Relaxed point defects in ZrO2 (Pca21)

Each is one defect in a periodic cell, named by the atoms that it adds and removes. Nearby atoms may have rearranged, and its site needn't be the most stable one. Unless it was free, the lattice is the bulk crystal's, which may come from another functional.

Sc in place of one Zr atom (O128ScZr63, atomic moments summing to 0.8 μB), relaxed in r2SCAN:
192
Lattice="0 10.1458 10.1966 0 10.1458 -10.1966 -10.5737 10.1458 0" pbc="T T T"
O -1.238 10.318 -8.911
O -3.868 15.052 -8.905
O -6.502 15.402 -8.917
O -9.144 20.076 -8.904
O -1.946 13.053 -8.357
O -7.217 18.094 -8.372
Zr -0.168 8.972 -7.66
Zr -2.79 11.33 -7.664
Zr -8.095 16.406 -7.654
Zr -5.453 14.033 -7.646
O -1.425 10.34 -6.363
O -4.078 15.037 -6.365
O -6.72 15.404 -6.367
O -9.359 20.104 -6.362
O -0.715 7.963 -5.822
O -3.355 12.339 -5.825
O -6 13.028 -5.828
O -0.708 13.035 -5.804
O -8.637 17.411 -5.819
O -3.358 17.414 -5.821
O -5.999 18.104 -5.82
O -8.634 22.48 -5.803
Zr -2.485 8.966 -5.105
Zr -5.124 11.33 -5.106
Zr -7.771 14.029 -5.104
Zr -2.487 14.036 -5.1
Zr -10.412 16.418 -5.117
Zr -5.132 16.406 -5.098
Zr -7.77 19.116 -5.105
Zr -10.411 21.477 -5.1
O -1.218 5.271 -3.833
O -3.864 9.963 -3.823
O -6.51 10.335 -3.826
O -1.22 10.335 -3.819
O -9.149 15.04 -3.824
O -3.864 15.036 -3.817
O -6.508 15.408 -3.819
O -1.218 15.405 -3.817
O -9.149 20.104 -3.817
O -3.86 20.1 -3.822
O -6.503 20.48 -3.818
O -9.147 25.178 -3.816
O -1.941 7.958 -3.272
O -4.582 12.34 -3.277
O -7.224 13.026 -3.282
O -1.941 13.03 -3.269
O -9.87 17.411 -3.276
O -4.585 17.412 -3.272
O -7.225 18.104 -3.27
O -1.934 18.097 -3.286
O -9.867 22.479 -3.261
O -7.218 23.177 -3.264
Zr -0.148 3.909 -2.615
Zr -5.455 8.97 -2.561
Zr -0.165 8.966 -2.556
Zr -2.81 11.333 -2.555
Zr -5.46 14.034 -2.554
Zr -0.166 14.036 -2.553
Zr -8.094 16.412 -2.555
Zr -2.808 16.409 -2.551
Zr -5.448 19.112 -2.551
Zr -8.093 21.477 -2.553
Zr -2.808 6.263 -2.547
Zr -8.117 11.329 -2.548
O -1.43 5.234 -1.272
O -4.073 9.958 -1.273
O -1.431 10.335 -1.273
O -6.711 10.353 -1.271
O -9.392 15.022 -1.27
O -4.085 15.031 -1.267
O -6.733 15.403 -1.27
O -1.436 15.402 -1.27
O -9.361 20.104 -1.272
O -4.074 20.132 -1.273
O -6.717 20.479 -1.269
O -9.361 25.171 -1.27
O -0.73 2.803 -0.761
O -8.712 12.373 -0.752
O -3.352 7.261 -0.719
O -5.997 7.964 -0.734
O -0.716 7.953 -0.731
O -3.366 12.34 -0.727
O -6.026 13.02 -0.728
O -0.713 13.027 -0.723
O -8.643 17.406 -0.728
O -3.36 17.417 -0.729
O -5.998 18.104 -0.725
O -0.705 18.091 -0.724
O -8.628 22.479 -0.719
O -3.265 22.504 -0.727
O -5.96 23.172 -0.722
O -8.627 27.531 -0.705
Zr -2.515 3.947 0.034
Zr -5.141 6.275 0.001
Zr -7.776 8.968 -0.013
Zr -2.486 8.967 -0.007
Zr -5.131 11.326 -0.004
Zr -7.783 14.034 0.002
Zr -2.487 14.035 -0.003
Zr -10.417 16.409 -0.003
Zr -5.129 16.404 -0.004
Zr -7.771 19.106 -0.007
Zr -2.47 19.118 -0.004
Zr -10.413 21.477 -0.007
Zr -5.125 21.466 0.006
Zr -7.766 24.182 -0.004
Zr -10.412 26.545 0.001
Sc -10.365 11.22 0.051
O -1.215 5.259 1.275
O -3.864 9.962 1.275
O -6.511 10.333 1.277
O -1.218 10.332 1.272
O -9.151 15.036 1.28
O -3.863 15.033 1.28
O -6.507 15.407 1.278
O -1.217 15.398 1.277
O -9.146 20.106 1.272
O -3.867 20.104 1.274
O -6.498 20.481 1.27
O -9.142 25.167 1.278
O -4.579 7.273 1.826
O -1.935 7.958 1.821
O -4.582 12.339 1.824
O -7.222 13.028 1.821
O -1.938 13.027 1.825
O -9.865 17.414 1.818
O -4.583 17.406 1.826
O -7.224 18.106 1.824
O -1.935 18.088 1.821
O -9.869 22.479 1.823
O -4.568 22.492 1.81
O -7.216 23.17 1.818
O -9.873 27.542 1.838
O -9.863 12.334 1.863
Zr -5.457 8.969 2.547
Zr -0.162 8.964 2.539
Zr -8.112 11.335 2.543
Zr -2.81 11.332 2.543
Zr -5.454 14.035 2.545
Zr -0.162 14.035 2.544
Zr -8.095 16.404 2.548
Zr -2.806 16.403 2.543
Zr -5.445 19.106 2.545
Zr -8.093 21.476 2.537
Zr -0.155 3.869 2.556
Zr -2.803 6.273 2.565
O -1.432 5.265 3.834
O -4.072 9.965 3.827
O -6.716 10.337 3.829
O -1.425 10.336 3.819
O -9.357 15.035 3.833
O -4.073 15.03 3.832
O -6.714 15.409 3.828
O -1.431 15.407 3.824
O -9.355 20.104 3.817
O -4.067 20.108 3.823
O -6.713 20.48 3.82
O -9.363 25.18 3.827
O -0.711 7.955 4.364
O -3.35 12.336 4.378
O -5.994 13.033 4.378
O -0.714 13.036 4.375
O -8.641 17.412 4.373
O -3.355 17.411 4.374
O -5.995 18.104 4.375
O -8.642 22.487 4.35
Zr -2.478 8.964 5.092
Zr -5.127 11.333 5.096
Zr -7.769 14.038 5.098
Zr -2.488 14.039 5.088
Zr -10.415 16.405 5.1
Zr -5.127 16.406 5.095
Zr -7.769 19.111 5.091
Zr -10.411 21.475 5.075
O -1.216 10.339 6.364
O -3.856 15.035 6.384
O -6.502 15.408 6.378
O -9.154 20.117 6.361
O -4.568 12.337 6.929
O -1.921 13.033 6.932
O -9.865 17.411 6.929
O -4.579 17.413 6.926
O -7.225 18.104 6.923
O -9.858 22.502 6.879
Zr -2.784 11.314 7.631
Zr -5.443 14.036 7.64
Zr -8.096 16.405 7.648
Zr -0.156 8.976 7.654
O -1.434 10.303 8.903
O -4.08 15.042 8.938
O -6.715 15.4 8.926
O -9.314 20.057 8.91

Sb in place of one Zr atom (O64SbZr31, charge +1), loosely relaxed in r2SCAN:
96
Lattice="10.5737 0 0 5.2868 -10.1458 0 5.2868 0 -10.1966" pbc="T T T"
Zr 18.644 -6.287 -10.17
Zr 13.391 -6.233 -10.182
Zr 8.114 -1.216 -10.181
Sb 10.842 -8.933 -10.108
O 20.029 -9.899 -9.017
O 14.675 -9.966 -8.908
O 17.292 -5.253 -8.915
O 12.005 -5.249 -8.907
O 9.361 -4.876 -8.907
O 14.644 -4.872 -8.916
O 12.046 -0.16 -8.909
O 6.724 -0.116 -8.946
O 11.273 -7.941 -8.413
O 16.576 -7.932 -8.386
O 13.929 -7.251 -8.365
O 8.642 -7.245 -8.351
O 6.017 -2.861 -8.396
O 11.297 -2.865 -8.398
O 8.641 -2.173 -8.368
O 13.938 -2.139 -8.368
Zr 13.112 -8.948 -7.623
Zr 18.34 -8.931 -7.634
Zr 10.411 -6.221 -7.628
Zr 15.704 -6.244 -7.642
Zr 7.773 -3.888 -7.643
Zr 13.06 -3.859 -7.644
Zr 5.142 -1.196 -7.645
Zr 10.443 -1.183 -7.637
O 9.153 -9.958 -6.408
O 14.444 -9.956 -6.364
O 6.506 -5.254 -6.365
O 11.791 -5.238 -6.363
O 9.149 -4.882 -6.362
O 14.433 -4.878 -6.363
O 6.52 -0.182 -6.387
O 11.791 -0.174 -6.351
O 12.497 -7.937 -5.854
O 7.218 -7.952 -5.821
O 9.861 -7.263 -5.826
O 15.149 -7.269 -5.829
O 7.215 -2.881 -5.831
O 12.503 -2.863 -5.837
O 4.585 -2.183 -5.835
O 9.866 -2.192 -5.831
Zr 10.738 -8.962 -5.109
Zr 16.017 -8.958 -5.087
Zr 8.094 -6.256 -5.095
Zr 13.38 -6.251 -5.097
Zr 5.446 -3.885 -5.096
Zr 10.738 -3.879 -5.081
Zr 8.092 -1.19 -5.105
Zr 13.381 -1.177 -5.107
O 9.349 -9.954 -3.83
O 14.643 -9.97 -3.83
O 6.703 -5.273 -3.814
O 12.011 -5.262 -3.813
O 9.358 -4.901 -3.816
O 14.652 -4.899 -3.81
O 6.708 -0.194 -3.827
O 12.007 -0.207 -3.783
O 6.002 -7.965 -3.269
O 11.277 -7.954 -3.295
O 8.623 -7.269 -3.262
O 13.94 -7.282 -3.281
O 5.999 -2.891 -3.275
O 11.287 -2.892 -3.264
O 3.358 -2.211 -3.297
O 8.64 -2.21 -3.293
Zr 7.765 -8.963 -2.551
Zr 13.052 -8.974 -2.557
Zr 5.136 -6.275 -2.562
Zr 7.768 -3.899 -2.554
Zr 5.114 -1.194 -2.565
Zr 10.382 -1.191 -2.551
Zr 10.414 -6.267 -2.549
Zr 13.062 -3.903 -2.546
O 9.101 -9.998 -1.271
O 14.368 -10.005 -1.303
O 6.506 -5.293 -1.262
O 11.783 -5.264 -1.262
O 3.863 -4.98 -1.258
O 9.146 -4.892 -1.265
O 6.459 -0.193 -1.266
O 1.099 -0.101 -1.222
O 7.193 -7.986 -0.655
O 12.49 -7.951 -0.738
O 4.602 -7.398 -0.671
O 9.826 -7.291 -0.74
O 1.928 -2.864 -0.748
O 7.216 -2.896 -0.737
O 4.561 -2.231 -0.744
O 9.852 -2.208 -0.734
Zr 10.732 -8.964 0.001
Zr 5.456 -3.908 -0.007
Zr 10.733 -3.887 -0.016
Zr 8.078 -1.191 -0.028

Sb in place of one Zr atom (O64SbZr31, charge -1), loosely relaxed in r2SCAN:
96
Lattice="10.5737 0 0 5.2868 -10.1458 0 5.2868 0 -10.1966" pbc="T T T"
Zr 16.021 -3.885 -10.194
Sb 10.744 -8.817 -10.134
O 14.629 -9.952 -8.924
O 19.823 -10 -8.858
O 11.978 -5.266 -8.923
O 17.269 -5.266 -8.905
O 9.33 -4.861 -8.918
O 14.632 -4.894 -8.918
O 6.736 -0.223 -8.87
O 11.95 -0.199 -8.931
O 16.565 -7.959 -8.361
O 8.64 -7.261 -8.372
O 13.924 -7.269 -8.372
O 11.275 -2.891 -8.379
O 8.635 -2.194 -8.351
O 13.92 -2.232 -8.366
O 11.295 -7.929 -8.3
O 5.975 -2.892 -8.349
Zr 18.328 -8.976 -7.664
Zr 7.747 -3.877 -7.653
Zr 5.106 -1.174 -7.656
Zr 10.396 -1.19 -7.672
Zr 13.061 -8.975 -7.636
Zr 15.69 -6.262 -7.648
Zr 10.376 -6.22 -7.638
Zr 13.041 -3.898 -7.647
O 14.437 -9.963 -6.376
O 6.49 -5.264 -6.362
O 11.773 -5.261 -6.359
O 9.131 -4.878 -6.364
O 14.422 -4.89 -6.37
O 6.491 -0.184 -6.354
O 11.787 -0.192 -6.394
O 9.142 -9.944 -6.343
O 7.218 -7.958 -5.813
O 12.515 -7.97 -5.787
O 9.863 -7.251 -5.814
O 15.144 -7.259 -5.815
O 7.212 -2.884 -5.817
O 12.502 -2.888 -5.814
O 4.571 -2.187 -5.821
O 9.865 -2.188 -5.828
Zr 10.723 -8.96 -5.099
Zr 16.021 -8.966 -5.112
Zr 8.083 -6.266 -5.093
Zr 13.371 -6.259 -5.09
Zr 5.438 -3.885 -5.106
Zr 10.724 -3.876 -5.085
Zr 8.09 -1.188 -5.101
Zr 13.371 -1.183 -5.106
O 11.982 -0.166 -3.873
O 9.344 -9.963 -3.813
O 14.637 -9.95 -3.846
O 6.706 -5.255 -3.823
O 11.991 -5.259 -3.816
O 9.349 -4.894 -3.822
O 14.633 -4.881 -3.828
O 6.701 -0.199 -3.817
O 5.978 -7.957 -3.255
O 11.262 -7.962 -3.266
O 8.634 -7.268 -3.274
O 13.915 -7.254 -3.253
O 5.979 -2.885 -3.274
O 11.263 -2.882 -3.258
O 3.336 -2.182 -3.271
O 8.639 -2.216 -3.315
Zr 7.757 -8.991 -2.554
Zr 13.041 -8.977 -2.559
Zr 10.401 -6.261 -2.555
Zr 5.118 -6.242 -2.555
Zr 7.761 -3.884 -2.562
Zr 13.038 -3.874 -2.548
Zr 5.119 -1.178 -2.548
Zr 10.401 -1.163 -2.529
O 14.298 -10.105 -1.372
O 1.37 -0.354 -1.378
O 9.175 -9.92 -1.268
O 11.787 -5.269 -1.275
O 6.512 -5.243 -1.282
O 9.147 -4.87 -1.276
O 3.853 -4.821 -1.286
O 6.457 -0.174 -1.268
O 12.537 -7.969 -0.708
O 7.278 -7.937 -0.737
O 9.892 -7.227 -0.71
O 4.588 -7.074 -0.685
O 1.95 -2.936 -0.67
O 7.206 -2.88 -0.739
O 4.574 -2.172 -0.717
O 9.871 -2.199 -0.705
Zr 10.722 -8.954 -0.01
Zr 8.099 -6.237 -0.008
Zr 13.36 -6.231 -0.013
Zr 5.434 -3.888 -0.019
Zr 2.791 -1.171 -0.023
Zr 8.068 -1.184 0.001

Sb in place of one Zr atom (O64SbZr31, atomic moments summing to 0.9 μB), loosely relaxed in r2SCAN:
96
Lattice="10.5737 0 0 5.2868 -10.1458 0 5.2868 0 -10.1966" pbc="T T T"
Zr 18.642 -6.257 -10.191
Zr 13.383 -6.233 -10.194
Sb 10.791 -8.883 -10.112
O 14.639 -9.955 -8.921
O 19.911 -9.942 -8.926
O 11.984 -5.258 -8.915
O 17.272 -5.258 -8.91
O 9.338 -4.864 -8.914
O 14.629 -4.881 -8.918
O 6.712 -0.164 -8.915
O 11.988 -0.183 -8.924
O 11.276 -7.938 -8.354
O 16.561 -7.949 -8.369
O 13.917 -7.256 -8.364
O 8.63 -7.247 -8.355
O 5.983 -2.878 -8.366
O 11.275 -2.88 -8.384
O 8.623 -2.174 -8.36
O 13.916 -2.179 -8.362
Zr 18.329 -8.955 -7.655
Zr 7.755 -3.877 -7.651
Zr 10.41 -1.184 -7.66
Zr 13.08 -8.96 -7.631
Zr 15.691 -6.251 -7.645
Zr 10.383 -6.218 -7.635
Zr 13.044 -3.879 -7.646
Zr 5.115 -1.183 -7.65
O 9.142 -9.951 -6.374
O 14.437 -9.957 -6.372
O 6.493 -5.259 -6.364
O 11.777 -5.25 -6.362
O 9.134 -4.879 -6.364
O 14.422 -4.882 -6.367
O 6.502 -0.184 -6.373
O 11.785 -0.184 -6.378
O 7.216 -7.958 -5.815
O 12.504 -7.955 -5.818
O 9.86 -7.254 -5.817
O 15.144 -7.261 -5.818
O 7.211 -2.883 -5.821
O 12.499 -2.879 -5.821
O 4.574 -2.183 -5.822
O 9.862 -2.189 -5.831
Zr 10.726 -8.96 -5.106
Zr 16.017 -8.963 -5.101
Zr 8.083 -6.262 -5.096
Zr 13.371 -6.253 -5.094
Zr 5.438 -3.887 -5.101
Zr 10.726 -3.877 -5.084
Zr 8.088 -1.189 -5.103
Zr 13.37 -1.18 -5.109
O 9.343 -9.959 -3.824
O 14.635 -9.958 -3.838
O 6.7 -5.265 -3.819
O 11.994 -5.26 -3.814
O 9.348 -4.897 -3.819
O 14.636 -4.887 -3.82
O 6.699 -0.196 -3.825
O 11.988 -0.184 -3.838
O 5.984 -7.964 -3.254
O 11.265 -7.961 -3.277
O 8.622 -7.266 -3.262
O 13.921 -7.264 -3.263
O 5.984 -2.889 -3.273
O 11.271 -2.887 -3.258
O 3.338 -2.189 -3.274
O 8.635 -2.211 -3.301
Zr 7.758 -8.983 -2.558
Zr 13.045 -8.975 -2.559
Zr 5.121 -6.258 -2.558
Zr 10.403 -6.264 -2.552
Zr 7.761 -3.891 -2.558
Zr 5.115 -1.185 -2.558
Zr 13.047 -3.888 -2.545
Zr 10.393 -1.172 -2.539
O 9.15 -9.951 -1.273
O 14.347 -10.043 -1.334
O 6.506 -5.268 -1.273
O 11.781 -5.27 -1.268
O 3.855 -4.898 -1.272
O 9.143 -4.879 -1.271
O 1.263 -0.245 -1.299
O 6.467 -0.186 -1.272
O 7.229 -7.973 -0.688
O 12.512 -7.962 -0.719
O 9.854 -7.256 -0.719
O 4.593 -7.213 -0.669
O 1.942 -2.91 -0.699
O 7.209 -2.887 -0.734
O 4.566 -2.196 -0.729
O 9.86 -2.199 -0.716
Zr 10.726 -8.96 -0.009
Zr 5.439 -3.896 -0.015
Zr 10.73 -3.886 -0.007
Zr 2.802 -1.185 -0.018
Zr 8.073 -1.185 -0.016

P in place of one O atom (O63PZr32, charge -1), loosely relaxed in r2SCAN:
96
Lattice="10.5737 0 0 5.2868 -10.1458 0 5.2868 0 -10.1966" pbc="T T T"
Zr 13.361 -6.283 -10.194
O 19.84 -10.035 -9.053
O 14.692 -9.996 -8.951
O 9.269 -4.761 -8.957
O 6.763 -0.251 -8.995
O 11.965 -5.263 -8.914
O 17.216 -5.226 -8.941
O 14.614 -4.896 -8.92
O 12.004 -0.191 -8.94
O 16.55 -7.982 -8.362
O 13.921 -7.283 -8.368
O 11.28 -2.911 -8.374
O 5.973 -2.85 -8.366
O 13.928 -2.202 -8.391
O 8.457 -7.071 -8.313
O 8.643 -2.152 -8.325
P 10.946 -8.233 -7.944
Zr 18.393 -8.922 -7.689
Zr 15.704 -6.254 -7.659
Zr 13.084 -3.876 -7.659
Zr 7.701 -3.837 -7.67
Zr 10.467 -1.199 -7.66
Zr 5.149 -1.08 -7.688
Zr 13.215 -9.047 -7.64
Zr 10.325 -5.976 -7.588
O 9.137 -9.997 -6.388
O 14.539 -9.992 -6.358
O 6.495 -5.261 -6.38
O 14.439 -4.894 -6.375
O 6.634 -0.344 -6.363
O 11.841 -0.173 -6.408
O 11.808 -5.228 -6.337
O 9.112 -4.789 -6.335
O 7.274 -7.968 -5.809
O 15.196 -7.255 -5.819
O 7.243 -2.933 -5.772
O 12.52 -2.875 -5.831
O 4.597 -2.187 -5.838
O 9.91 -2.181 -5.792
O 12.67 -8.064 -5.636
O 9.898 -7.082 -5.567
Zr 10.785 -8.91 -5.226
Zr 16.059 -8.969 -5.125
Zr 13.396 -6.266 -5.087
Zr 8.08 -6.243 -5.077
Zr 5.446 -3.875 -5.11
Zr 10.751 -3.874 -5.057
Zr 8.11 -1.204 -5.107
Zr 13.398 -1.184 -5.128
O 14.639 -9.951 -3.851
O 9.36 -9.918 -3.869
O 11.997 -0.192 -3.864
O 6.695 -5.262 -3.808
O 12.012 -5.261 -3.806
O 9.347 -4.851 -3.788
O 14.645 -4.885 -3.824
O 6.694 -0.191 -3.844
O 5.986 -7.981 -3.262
O 11.268 -7.966 -3.25
O 5.991 -2.885 -3.262
O 11.3 -2.885 -3.261
O 3.356 -2.178 -3.274
O 8.632 -2.191 -3.257
O 8.581 -7.214 -3.187
O 13.931 -7.238 -3.235
Zr 7.787 -8.975 -2.586
Zr 13.036 -8.957 -2.609
Zr 5.123 -6.267 -2.55
Zr 10.397 -6.269 -2.563
Zr 5.13 -1.153 -2.608
Zr 10.404 -1.181 -2.593
Zr 7.763 -3.899 -2.549
Zr 13.068 -3.891 -2.545
O 9.169 -9.951 -1.299
O 14.432 -9.971 -1.347
O 6.503 -5.289 -1.268
O 11.776 -5.259 -1.279
O 3.87 -4.893 -1.283
O 9.134 -4.893 -1.254
O 1.258 -0.244 -1.343
O 6.514 -0.198 -1.299
O 9.872 -2.182 -0.754
O 7.21 -7.987 -0.72
O 12.518 -7.967 -0.72
O 4.564 -7.265 -0.71
O 9.866 -7.26 -0.702
O 1.951 -2.916 -0.701
O 7.228 -2.926 -0.715
O 4.603 -2.191 -0.746
Zr 5.427 -9.017 -0.13
Zr 10.758 -8.966 -0.021
Zr 13.348 -6.245 0
Zr 5.451 -3.889 -0.037
Zr 10.706 -3.885 -0.008
Zr 2.831 -1.204 -0.036
Zr 8.077 -1.19 -0.044

P in place of one O atom (O63PZr32, charge +1), loosely relaxed in r2SCAN:
96
Lattice="10.5737 0 0 5.2868 -10.1458 0 5.2868 0 -10.1966" pbc="T T T"
O 9.277 -4.769 -8.951
O 6.761 -0.278 -9.007
O 14.738 -10.025 -8.926
O 11.935 -5.278 -8.908
O 17.205 -5.248 -8.949
O 14.583 -4.87 -8.92
O 12.153 -0.102 -8.943
O 9.628 -9.47 -8.733
O 11.331 -2.855 -8.45
O 13.827 -7.311 -8.376
O 5.964 -2.892 -8.358
O 13.96 -2.063 -8.4
O 16.509 -7.958 -8.343
O 8.467 -7.061 -8.274
O 8.645 -2.169 -8.321
P 10.769 -8.38 -8.011
Zr 13.179 -9.123 -7.661
Zr 7.702 -3.858 -7.67
Zr 13.065 -3.851 -7.67
Zr 18.286 -8.858 -7.589
Zr 15.653 -6.244 -7.648
Zr 10.289 -5.997 -7.591
Zr 5.19 -1.19 -7.614
Zr 10.47 -1.22 -7.621
O 9.139 -9.977 -6.369
O 6.479 -5.275 -6.39
O 11.789 -5.197 -6.373
O 14.407 -4.887 -6.38
O 9.119 -4.793 -6.352
O 11.79 -0.142 -6.391
O 14.486 -9.989 -6.331
O 6.625 -0.348 -6.336
O 12.558 -7.985 -5.855
O 12.498 -2.836 -5.887
O 4.592 -2.204 -5.851
O 15.162 -7.256 -5.813
O 7.234 -2.942 -5.782
O 9.899 -2.184 -5.796
O 7.22 -7.961 -5.74
O 9.876 -7.104 -5.626
Zr 10.772 -8.925 -5.2
Zr 16.003 -8.966 -5.071
Zr 13.367 -6.273 -5.114
Zr 8.083 -6.235 -5.08
Zr 5.439 -3.903 -5.107
Zr 10.75 -3.877 -5.061
Zr 8.102 -1.233 -5.073
Zr 13.386 -1.173 -5.122
O 9.37 -9.935 -3.859
O 11.999 -0.198 -3.871
O 14.636 -9.979 -3.788
O 6.677 -5.289 -3.819
O 12.005 -5.257 -3.828
O 9.34 -4.862 -3.807
O 14.631 -4.894 -3.829
O 6.709 -0.176 -3.832
O 11.298 -7.956 -3.293
O 13.93 -7.282 -3.298
O 6.005 -2.894 -3.286
O 11.307 -2.891 -3.269
O 3.361 -2.188 -3.298
O 5.97 -8.026 -3.181
O 8.602 -7.222 -3.213
O 8.642 -2.211 -3.233
Zr 7.831 -8.992 -2.617
Zr 13.044 -8.969 -2.564
Zr 5.106 -6.273 -2.568
Zr 10.409 -6.279 -2.57
Zr 7.762 -3.933 -2.577
Zr 13.078 -3.898 -2.558
Zr 5.139 -1.171 -2.605
Zr 10.416 -1.219 -2.569
O 1.305 -0.263 -1.373
O 9.186 -9.954 -1.287
O 6.513 -5.292 -1.279
O 11.795 -5.27 -1.296
O 3.87 -4.909 -1.285
O 9.152 -4.882 -1.267
O 6.513 -0.214 -1.285
O 14.443 -9.982 -1.22
O 4.604 -2.22 -0.773
O 7.266 -7.978 -0.747
O 12.51 -7.955 -0.732
O 4.559 -7.266 -0.73
O 9.882 -7.251 -0.7
O 1.951 -2.926 -0.704
O 7.225 -2.921 -0.75
O 9.884 -2.175 -0.708
Zr 5.541 -8.975 -0.282
Zr 5.439 -3.918 -0.053
Zr 8.049 -1.267 -0.06
Zr 10.767 -8.963 -0.013
Zr 8.089 -6.266 -0.006
Zr 13.338 -6.246 -0.005
Zr 10.725 -3.914 -0.03
Zr 2.861 -1.232 -0.039

P in place of one O atom (O63PZr32, charge +3), loosely relaxed in r2SCAN:
96
Lattice="10.5737 0 0 5.2868 -10.1458 0 5.2868 0 -10.1966" pbc="T T T"
Zr 15.981 -3.928 -10.19
O 14.768 -10.058 -8.998
O 11.91 -5.265 -8.967
O 9.206 -4.668 -8.963
O 6.609 -0.288 -9.044
O 19.942 -9.888 -8.914
O 17.244 -5.277 -8.906
O 14.58 -5.013 -8.912
O 12.054 -0.167 -8.925
O 16.513 -7.942 -8.388
O 8.729 -7.212 -8.397
O 11.242 -2.928 -8.401
O 13.894 -2.197 -8.394
O 13.552 -7.367 -8.252
O 5.906 -2.928 -8.336
O 8.515 -1.972 -8.206
Zr 13.231 -9.603 -7.729
Zr 18.344 -8.923 -7.659
Zr 13.033 -3.899 -7.661
Zr 7.668 -3.789 -7.657
Zr 5.057 -1.194 -7.666
P 12.048 -7.548 -7.617
Zr 15.733 -6.237 -7.591
Zr 10.185 -5.91 -7.615
Zr 10.536 -1.245 -7.607
O 9.151 -9.943 -6.387
O 6.48 -5.237 -6.376
O 14.417 -4.867 -6.365
O 6.534 -0.269 -6.39
O 11.833 -0.149 -6.381
O 14.544 -10.025 -6.286
O 11.77 -5.18 -6.335
O 9.08 -4.793 -6.32
O 12.483 -7.903 -6.076
O 9.865 -7.253 -5.871
O 12.491 -2.829 -5.885
O 7.203 -7.915 -5.847
O 15.125 -7.256 -5.813
O 7.206 -2.899 -5.768
O 4.565 -2.173 -5.821
O 9.898 -2.202 -5.784
Zr 10.672 -8.988 -5.11
Zr 16.037 -8.953 -5.082
Zr 8.083 -6.263 -5.065
Zr 5.438 -3.86 -5.09
Zr 13.372 -1.181 -5.109
Zr 13.418 -6.171 -5.049
Zr 10.753 -3.858 -5.031
Zr 8.12 -1.249 -5.043
O 6.707 -0.172 -3.855
O 14.641 -9.962 -3.797
O 9.356 -9.947 -3.836
O 6.703 -5.273 -3.829
O 12.028 -5.244 -3.786
O 9.378 -4.912 -3.801
O 14.641 -4.885 -3.819
O 12.006 -0.176 -3.84
O 11.321 -7.925 -3.388
O 8.647 -7.271 -3.262
O 13.942 -7.283 -3.326
O 6.003 -2.891 -3.262
O 11.319 -2.88 -3.252
O 3.355 -2.183 -3.268
O 8.659 -2.214 -3.262
O 6.007 -7.976 -3.24
Zr 7.781 -8.974 -2.553
Zr 13.056 -8.969 -2.586
Zr 5.122 -6.286 -2.556
Zr 7.77 -3.912 -2.573
Zr 5.137 -1.184 -2.579
Zr 10.421 -1.199 -2.57
Zr 10.435 -6.271 -2.549
Zr 13.074 -3.881 -2.522
O 9.169 -9.962 -1.299
O 14.452 -9.966 -1.289
O 6.535 -5.294 -1.307
O 11.781 -5.267 -1.26
O 3.882 -4.926 -1.285
O 9.155 -4.876 -1.277
O 1.25 -0.225 -1.332
O 6.531 -0.202 -1.299
O 12.494 -7.933 -0.78
O 4.564 -2.212 -0.753
O 4.581 -7.281 -0.702
O 9.815 -7.28 -0.708
O 1.937 -2.939 -0.669
O 7.217 -2.9 -0.736
O 9.882 -2.185 -0.709
O 7.177 -7.999 -0.633
Zr 5.399 -9.064 -0.13
Zr 8.055 -6.235 -0.091
Zr 5.455 -3.9 -0.071
Zr 2.825 -1.242 -0.095
Zr 10.777 -8.968 -0.046
Zr 13.352 -6.239 -0.018
Zr 8.089 -1.205 -0.026
